Relaxed crystal structures

Pr2MgPdO6 (P21/c), relaxed in r2SCAN:
{"group": "P2_1/c", "cell": {"a": 5.51, "b": 5.636, "c": 9.572, "beta": 125.03}, "sites": [["Pr", "4e", 0.2619, 0.0511, 0.7497], ["Mg", "2a", 0, 0, 0], ["Pd", "2d", 0.5, 0, 0.5], ["O", "4e", 0.167, 0.0213, 0.2527], ["O", "4e", 0.256, 0.7059, 0.0456], ["O", "4e", 0.3427, 0.2116, 0.0464]]}

RbPrO2 (R-3m), relaxed in r2SCAN:
{"group": "R-3m", "cell": {"a": 3.681, "c": 19.716}, "sites": [["Rb", "3a", 0, 0, 0], ["Pr", "3b", 0, 0, 0.5], ["O", "6c", 0, 0, 0.2278]]}

Mg31SnO32 (Pm-3m), relaxed in r2SCAN:
{"group": "Pm-3m", "cell": {"a": 8.477}, "sites": [["Sn", "1a", 0, 0, 0], ["Mg", "1b", 0.5, 0.5, 0.5], ["Mg", "3c", 0, 0.5, 0.5], ["Mg", "3d", 0.5, 0, 0], ["Mg", "12i", 0, 0.2544, 0.2544], ["Mg", "12j", 0.5, 0.2505, 0.2505], ["O", "6e", 0.2709, 0, 0], ["O", "6f", 0.251, 0.5, 0.5], ["O", "12h", 0.2534, 0.5, 0], ["O", "8g", 0.2497, 0.2497, 0.2497]]}

PbMg38O39 (I4/m), relaxed in r2SCAN:
{"group": "I4/m", "cell": {"a": 10.797, "c": 12.703}, "sites": [["Pb", "2a", 0, 0, 0], ["Mg", "4e", 0, 0, 0.3388], ["Mg", "8h", 0.2352, 0.8434, 0], ["Mg", "8h", 0.3902, 0.0794, 0], ["Mg", "8h", 0.4617, 0.6926, 0], ["Mg", "16i", 0.4604, 0.6961, 0.3298], ["Mg", "16i", 0.2305, 0.8469, 0.3339], ["Mg", "16i", 0.3857, 0.0773, 0.3333], ["O", "2b", 0, 0, 0.5], ["O", "4e", 0, 0, 0.1848], ["O", "8h", 0.2129, 0.0429, 0], ["O", "8h", 0.7281, 0.3474, 0], ["O", "8h", 0.116, 0.4243, 0], ["O", "16i", 0.23, 0.8467, 0.1664], ["O", "16i", 0.3864, 0.0781, 0.1682], ["O", "16i", 0.4606, 0.6943, 0.1649]]}

PbMg39O40 (Fmmm), relaxed in r2SCAN:
{"group": "Fmmm", "cell": {"a": 5.982, "b": 29.962, "c": 16.929}, "sites": [["Pb", "4a", 0, 0, 0], ["Mg", "4b", 0, 0, 0.5], ["Mg", "8h", 0, 0.1028, 0], ["Mg", "8h", 0, 0.2008, 0], ["Mg", "8h", 0, 0.2989, 0], ["Mg", "8h", 0, 0.396, 0], ["Mg", "8i", 0, 0, 0.2537], ["Mg", "16m", 0, 0.1012, 0.2494], ["Mg", "16m", 0, 0.2005, 0.2501], ["Mg", "32p", 0.2527, 0.052, 0.1272], ["Mg", "32p", 0.2504, 0.1511, 0.1256], ["Mg", "16j", 0.25, 0.25, 0.1253], ["O", "8i", 0, 0, 0.1382], ["O", "8i", 0, 0, 0.3765], ["O", "16m", 0, 0.101, 0.1247], ["O", "16m", 0, 0.2004, 0.1253], ["O", "16m", 0, 0.2993, 0.1252], ["O", "16m", 0, 0.3981, 0.1274], ["O", "16o", 0.2706, 0.0566, 0], ["O", "16o", 0.2497, 0.1521, 0], ["O", "8e", 0.25, 0.25, 0], ["O", "16k", 0.25, 0.0514, 0.25], ["O", "16k", 0.25, 0.151, 0.25], ["O", "8f", 0.25, 0.25, 0.25]]}

PbMg39O40 (P-1), relaxed in r2SCAN:
{"group": "P-1", "cell": {"a": 9.467, "b": 9.468, "c": 9.467, "alpha": 101.54, "beta": 66.42, "gamma": 90}, "sites": [["Pb", "1a", 0, 0, 0], ["Mg", "1e", 0.5, 0.5, 0], ["Mg", "1f", 0.5, 0, 0.5], ["Mg", "1g", 0, 0.5, 0.5], ["Mg", "2i", 0.3048, 0.1015, -0.0001], ["Mg", "2i", 0.8987, 0.305, 0.0001], ["Mg", "2i", 0.4055, 0.7959, 0.0001], ["Mg", "2i", 0.2034, 0.4054, 0], ["Mg", "2i", 0.1013, 0.9492, 0.2545], ["Mg", "2i", 0.4007, 0.0508, 0.2493], ["Mg", "2i", 0.6937, 0.1533, 0.2552], ["Mg", "2i", -0.0004, 0.2549, 0.2552], ["Mg", "2i", 0.2991, 0.3514, 0.2513], ["Mg", "2i", 0.5986, 0.4501, 0.2512], ["Mg", "2i", 0.9001, 0.5499, 0.2501], ["Mg", "2i", 0.2004, 0.6494, 0.2506], ["Mg", "2i", 0.5011, 0.7485, 0.2506], ["Mg", "2i", 0.7958, 0.8471, 0.2553], ["Mg", "2i", 0.7957, 0.1019, 0.5073], ["Mg", "2i", 0.0999, 0.2, 0.5], ["Mg", "2i", 0.3991, 0.3016, 0.5], ["Mg", "2i", 0.6996, 0.4001, 0.5008], ["O", "1d", 0.5, 0, 0], ["O", "1c", 0, 0.5, 0], ["O", "1b", 0, 0, 0.5], ["O", "1h", 0.5, 0.5, 0.5], ["O", "2i", 0.2209, 0.8884, 0], ["O", "2i", 0.1113, 0.2208, -0.0001], ["O", "2i", 0.402, 0.3015, -0.0001], ["O", "2i", 0.6988, 0.4024, -0.0001], ["O", "2i", 0.8882, 0.0557, 0.2766], ["O", "2i", 0.1991, 0.1498, 0.2492], ["O", "2i", 0.4966, 0.2524, 0.2523], ["O", "2i", 0.8001, 0.3491, 0.2498], ["O", "2i", 0.0999, 0.4524, 0.2524], ["O", "2i", 0.4, 0.5499, 0.2502], ["O", "2i", 0.6986, 0.6477, 0.2524], ["O", "2i", 0, 0.7509, 0.2494], ["O", "2i", 0.302, 0.849, 0.2514], ["O", "2i", 0.6014, 0.9501, 0.2493], ["O", "2i", 0.3023, 0.1016, 0.4968], ["O", "2i", 0.5963, 0.2018, 0.5025], ["O", "2i", 0.8998, 0.3023, 0.5024], ["O", "2i", 0.1993, 0.4003, 0.5006]]}

PbMg39O40 (C2/m), relaxed in r2SCAN:
{"group": "C2/m", "cell": {"a": 14.666, "b": 11.978, "c": 8.979, "beta": 105.78}, "sites": [["Pb", "2a", 0, 0, 0], ["Mg", "2b", 0, 0.5, 0], ["Mg", "4i", 0.1017, 0, 0.5935], ["Mg", "4i", 0.2042, 0, 0.2037], ["Mg", "4i", 0.3005, 0, 0.7991], ["Mg", "4i", 0.401, 0, 0.4005], ["Mg", "4g", 0, 0.2553, 0], ["Mg", "8j", 0.0996, 0.251, 0.6], ["Mg", "8j", 0.2026, 0.2537, 0.2038], ["Mg", "8j", 0.1525, 0.1272, 0.8985], ["Mg", "8j", 0.251, 0.1255, 0.4989], ["Mg", "8j", 0.3501, 0.1248, 0.0997], ["Mg", "8j", 0.4497, 0.1242, 0.6996], ["Mg", "8j", 0.0507, 0.1283, 0.3049], ["O", "4i", 0.0555, 0, 0.7786], ["O", "4i", 0.1501, 0, 0.3978], ["O", "4i", 0.2492, 0, -0.0003], ["O", "4i", 0.35, 0, 0.5993], ["O", "4i", 0.4501, 0, 0.2002], ["O", "4e", 0.25, 0.25, 0], ["O", "8j", 0.0499, 0.2499, 0.8011], ["O", "8j", 0.1502, 0.2513, 0.403], ["O", "8j", 0.1104, 0.1384, 0.1114], ["O", "8j", 0.2012, 0.1255, 0.6979], ["O", "8j", 0.3023, 0.1248, 0.3013], ["O", "8j", 0.3999, 0.1225, 0.8998], ["O", "4h", 0, 0.1279, 0.5], ["O", "4h", 0, 0.3755, 0.5]]}

Mg31HgO32 (Pm-3m), no spin, relaxed in r2SCAN:
{"group": "Pm-3m", "cell": {"a": 8.452}, "sites": [["Hg", "1a", 0, 0, 0], ["Mg", "1b", 0.5, 0.5, 0.5], ["Mg", "3c", 0, 0.5, 0.5], ["Mg", "3d", 0.5, 0, 0], ["Mg", "12i", 0, 0.2529, 0.2529], ["Mg", "12j", 0.5, 0.2502, 0.2502], ["O", "6e", 0.2685, 0, 0], ["O", "6f", 0.2507, 0.5, 0.5], ["O", "12h", 0.2526, 0.5, 0], ["O", "8g", 0.2495, 0.2495, 0.2495]]}
